Relaxed surfaces of SiNi11Au6 (P-3)

Miller indices refer to the conventional cell with roughly a = 5.0 Å, c = 11.2 Å. A slab's termination, or an adsorbate's site, needn't be the most stable one. Unless it was free, the lattice is the bulk crystal's, which may come from another functional.

A (0001) slab (6 Au, 11 Ni and 1 Si atoms, net moment 5 μB), relaxed in RPBE with the first 4 atoms held:
18
Lattice="5.0296 0 0 -2.5148 4.3558 0 0 0 23.0352" pbc="T T F"
Si 0 0 11.518
Ni 2.515 0 11.518
Ni -1.257 2.178 11.518
Ni 1.257 2.178 11.518
Au 3.346 0.014 7.099
Au 0.854 1.452 7.099
Au 3.345 2.891 7.099
Ni 2.515 1.452 9.406
Ni -0.035 1.44 9.547
Ni 1.285 3.605 9.547
Ni -1.25 3.666 9.547
Ni 3.765 0.69 13.488
Ni 1.23 0.75 13.488
Ni 2.55 2.915 13.488
Ni 0 2.904 13.629
Au -0.83 1.465 15.936
Au 1.661 2.904 15.936
Au -0.831 4.342 15.936

A (0001) slab with O added as an adsorbate (18 Au, 33 Ni, 1 O and 3 Si atoms, net moment 15.7 μB), relaxed in RPBE with the first 33 atoms held:
55
Lattice="0 8.7116 0 -7.5444 4.3558 0 0 0 23.0352" pbc="T T F"
Au -1.685 2.891 5.849
Au -4.199 4.369 5.849
Au -6.691 5.807 5.849
Au -1.661 5.807 5.849
Au -4.199 7.246 5.849
Au -6.714 8.725 5.849
Au -1.684 8.725 5.849
Au -4.176 10.163 5.849
Au -6.714 11.602 5.849
Ni -2.515 1.452 8.156
Ni -5.03 5.808 8.156
Ni 0 5.808 8.156
Ni -0.035 1.44 8.297
Ni -3.745 3.605 8.297
Ni -6.279 3.666 8.297
Ni -1.25 3.666 8.297
Ni -2.55 5.796 8.297
Ni -6.26 7.961 8.297
Ni -3.765 8.022 8.297
Ni -1.23 7.961 8.297
Ni -5.065 10.152 8.297
Si 0 0 10.268
Ni -3.772 2.178 10.268
Ni -1.257 2.178 10.268
Ni -5.03 4.356 10.268
Si -2.515 4.356 10.268
Ni 0 4.356 10.268
Ni -6.287 6.534 10.268
Ni -3.772 6.534 10.268
Ni -1.257 6.534 10.268
Si -5.03 8.712 10.268
Ni -2.515 8.712 10.268
Ni -6.287 10.889 10.268
Ni -6.312 5.062 12.208
Ni -3.8 9.42 12.207
Ni -2.525 2.905 12.259
Ni -0.004 2.899 12.316
Ni -3.766 5.072 12.258
Ni -1.271 5.066 12.298
Ni -0.005 7.25 12.268
Ni -5.055 7.252 12.284
Ni -2.526 7.252 12.315
Ni -6.289 9.427 12.26
Ni -1.26 9.429 12.266
Ni -5.053 11.606 12.336
Au -1.265 2.203 14.57
Au -3.777 3.665 14.571
Au -3.796 6.536 14.581
Au -6.209 7.979 14.59
Au -1.246 8.008 14.558
Au -6.218 10.95 14.604
Au -6.309 5.112 14.775
Au -3.704 9.459 14.774
Au -1.467 5.111 15.045
O -7.121 9.475 15.968

A (0001) slab with O2H added as an adsorbate (18 Au, 1 H, 33 Ni, 2 O and 3 Si atoms, net moment 16 μB), relaxed in RPBE with the first 33 atoms held:
57
Lattice="0 8.7116 0 -7.5444 4.3558 0 0 0 23.0352" pbc="T T F"
Au -1.685 2.891 5.849
Au -4.199 4.369 5.849
Au -6.691 5.807 5.849
Au -1.661 5.807 5.849
Au -4.199 7.246 5.849
Au -6.714 8.725 5.849
Au -1.684 8.725 5.849
Au -4.176 10.163 5.849
Au -6.714 11.602 5.849
Ni -2.515 1.452 8.156
Ni -5.03 5.808 8.156
Ni 0 5.808 8.156
Ni -0.035 1.44 8.297
Ni -3.745 3.605 8.297
Ni -6.279 3.666 8.297
Ni -1.25 3.666 8.297
Ni -2.55 5.796 8.297
Ni -6.26 7.961 8.297
Ni -3.765 8.022 8.297
Ni -1.23 7.961 8.297
Ni -5.065 10.152 8.297
Si 0 0 10.268
Ni -3.772 2.178 10.268
Ni -1.257 2.178 10.268
Ni -5.03 4.356 10.268
Si -2.515 4.356 10.268
Ni 0 4.356 10.268
Ni -6.287 6.534 10.268
Ni -3.772 6.534 10.268
Ni -1.257 6.534 10.268
Si -5.03 8.712 10.268
Ni -2.515 8.712 10.268
Ni -6.287 10.889 10.268
Ni -5.03 7.294 12.212
Ni -0.003 7.293 12.213
Ni -1.259 0.739 12.28
Ni -5.026 2.914 12.317
Ni -2.516 2.947 12.254
Ni -0.005 2.914 12.32
Ni -6.288 5.086 12.257
Ni -3.767 5.096 12.269
Ni -1.26 5.093 12.268
Ni -6.285 9.444 12.254
Ni -3.768 9.448 12.277
Ni -2.516 7.289 12.363
Au -7.468 5.757 14.549
Au -5.072 10.111 14.545
Au -5.005 4.314 14.605
Au -2.498 5.724 14.599
Au -2.497 8.636 14.637
Au -7.537 8.673 14.605
Au -2.505 2.845 14.832
Au -5.001 7.212 14.792
Au -7.536 11.565 14.793
O -2.579 10.086 16.641
O -1.343 1.265 17.421
H -1.469 1.999 18.054

A (0001) slab (18 Au, 33 Ni and 3 Si atoms, net moment 16.9 μB), relaxed in RPBE with the first 33 atoms held:
54
Lattice="0 8.7116 0 -7.5444 4.3558 0 0 0 23.0352" pbc="T T F"
Au -1.685 2.891 5.849
Au -4.199 4.369 5.849
Au -6.691 5.807 5.849
Au -1.661 5.807 5.849
Au -4.199 7.246 5.849
Au -6.714 8.725 5.849
Au -1.684 8.725 5.849
Au -4.176 10.163 5.849
Au -6.714 11.602 5.849
Ni -2.515 1.452 8.156
Ni -5.03 5.808 8.156
Ni 0 5.808 8.156
Ni -0.035 1.44 8.297
Ni -3.745 3.605 8.297
Ni -6.279 3.666 8.297
Ni -1.25 3.666 8.297
Ni -2.55 5.796 8.297
Ni -6.26 7.961 8.297
Ni -3.765 8.022 8.297
Ni -1.23 7.961 8.297
Ni -5.065 10.152 8.297
Si 0 0 10.268
Ni -3.772 2.178 10.268
Ni -1.257 2.178 10.268
Ni -5.03 4.356 10.268
Si -2.515 4.356 10.268
Ni 0 4.356 10.268
Ni -6.287 6.534 10.268
Ni -3.772 6.534 10.268
Ni -1.257 6.534 10.268
Si -5.03 8.712 10.268
Ni -2.515 8.712 10.268
Ni -6.287 10.889 10.268
Ni -1.248 0.721 12.267
Ni -5.03 2.904 12.294
Ni -2.515 2.914 12.267
Ni 0 2.904 12.295
Ni -6.296 5.076 12.267
Ni -3.763 5.077 12.267
Ni -1.267 5.076 12.267
Ni -5.03 7.27 12.267
Ni -2.515 7.26 12.294
Ni -0.001 7.27 12.267
Ni -6.278 9.433 12.267
Ni -3.782 9.431 12.267
Au -2.518 4.354 14.589
Au -5.032 5.806 14.582
Au -0.002 5.806 14.582
Au -5.032 8.71 14.589
Au -0.002 8.71 14.589
Au -2.517 10.162 14.582
Au -0.003 2.902 14.868
Au -2.518 7.258 14.868
Au -5.032 11.614 14.872

A (0001) slab with O2H added as an adsorbate (18 Au, 1 H, 33 Ni, 2 O and 3 Si atoms, net moment 16.3 μB), relaxed in RPBE with the first 33 atoms held:
57
Lattice="0 8.7116 0 -7.5444 4.3558 0 0 0 23.0352" pbc="T T F"
Au -1.685 2.891 5.849
Au -4.199 4.369 5.849
Au -6.691 5.807 5.849
Au -1.661 5.807 5.849
Au -4.199 7.246 5.849
Au -6.714 8.725 5.849
Au -1.684 8.725 5.849
Au -4.176 10.163 5.849
Au -6.714 11.602 5.849
Ni -2.515 1.452 8.156
Ni -5.03 5.808 8.156
Ni 0 5.808 8.156
Ni -0.035 1.44 8.297
Ni -3.745 3.605 8.297
Ni -6.279 3.666 8.297
Ni -1.25 3.666 8.297
Ni -2.55 5.796 8.297
Ni -6.26 7.961 8.297
Ni -3.765 8.022 8.297
Ni -1.23 7.961 8.297
Ni -5.065 10.152 8.297
Si 0 0 10.268
Ni -3.772 2.178 10.268
Ni -1.257 2.178 10.268
Ni -5.03 4.356 10.268
Si -2.515 4.356 10.268
Ni 0 4.356 10.268
Ni -6.287 6.534 10.268
Ni -3.772 6.534 10.268
Ni -1.257 6.534 10.268
Si -5.03 8.712 10.268
Ni -2.515 8.712 10.268
Ni -6.287 10.889 10.268
Ni -1.276 5.07 12.217
Ni -3.791 9.424 12.217
Ni -2.523 2.904 12.268
Ni -0.01 2.892 12.321
Ni -6.291 5.079 12.304
Ni -3.775 5.073 12.27
Ni -5.039 7.259 12.27
Ni -2.526 7.252 12.318
Ni -0.004 7.271 12.263
Ni -6.288 9.43 12.262
Ni -1.25 9.428 12.264
Ni -5.043 11.612 12.32
Au -1.289 2.162 14.594
Au -3.773 3.621 14.577
Au -3.791 6.526 14.58
Au -6.294 7.99 14.575
Au -1.273 7.976 14.578
Au -6.32 10.862 14.582
Au -1.275 5.069 14.802
Au -3.788 9.433 14.799
Au -6.318 5.068 14.902
O -6.313 4.845 17.064
O -5.46 5.775 17.749
H -6.112 6.41 18.109

A (0001) slab (18 Au, 33 Ni and 3 Si atoms, net moment 16.4 μB), relaxed in RPBE with the first 33 atoms held:
54
Lattice="0 8.7116 0 -7.5444 4.3558 0 0 0 23.0352" pbc="T T F"
Au -1.685 2.891 5.849
Au -4.199 4.369 5.849
Au -6.691 5.807 5.849
Au -1.661 5.807 5.849
Au -4.199 7.246 5.849
Au -6.714 8.725 5.849
Au -1.684 8.725 5.849
Au -4.176 10.163 5.849
Au -6.714 11.602 5.849
Ni -2.515 1.452 8.156
Ni -5.03 5.808 8.156
Ni 0 5.808 8.156
Ni -0.035 1.44 8.297
Ni -3.745 3.605 8.297
Ni -6.279 3.666 8.297
Ni -1.25 3.666 8.297
Ni -2.55 5.796 8.297
Ni -6.26 7.961 8.297
Ni -3.765 8.022 8.297
Ni -1.23 7.961 8.297
Ni -5.065 10.152 8.297
Si 0 0 10.268
Ni -3.772 2.178 10.268
Ni -1.257 2.178 10.268
Ni -5.03 4.356 10.268
Si -2.515 4.356 10.268
Ni 0 4.356 10.268
Ni -6.287 6.534 10.268
Ni -3.772 6.534 10.268
Ni -1.257 6.534 10.268
Si -5.03 8.712 10.268
Ni -2.515 8.712 10.268
Ni -6.287 10.889 10.268
Ni -6.318 5.062 12.218
Ni -1.288 5.063 12.217
Ni -3.803 9.419 12.217
Ni -2.532 2.899 12.275
Ni -0.019 2.892 12.331
Ni -3.783 5.07 12.275
Ni -2.534 7.248 12.331
Ni -5.047 7.255 12.275
Ni -0.017 7.255 12.275
Ni -6.298 9.425 12.275
Ni -1.269 9.425 12.275
Ni -5.048 11.604 12.331
Au -1.284 2.166 14.612
Au -3.779 3.63 14.602
Au -3.8 6.522 14.611
Au -6.294 7.985 14.602
Au -1.264 7.985 14.602
Au -6.315 10.878 14.612
Au -6.301 5.078 14.812
Au -1.272 5.078 14.807
Au -3.786 9.434 14.807
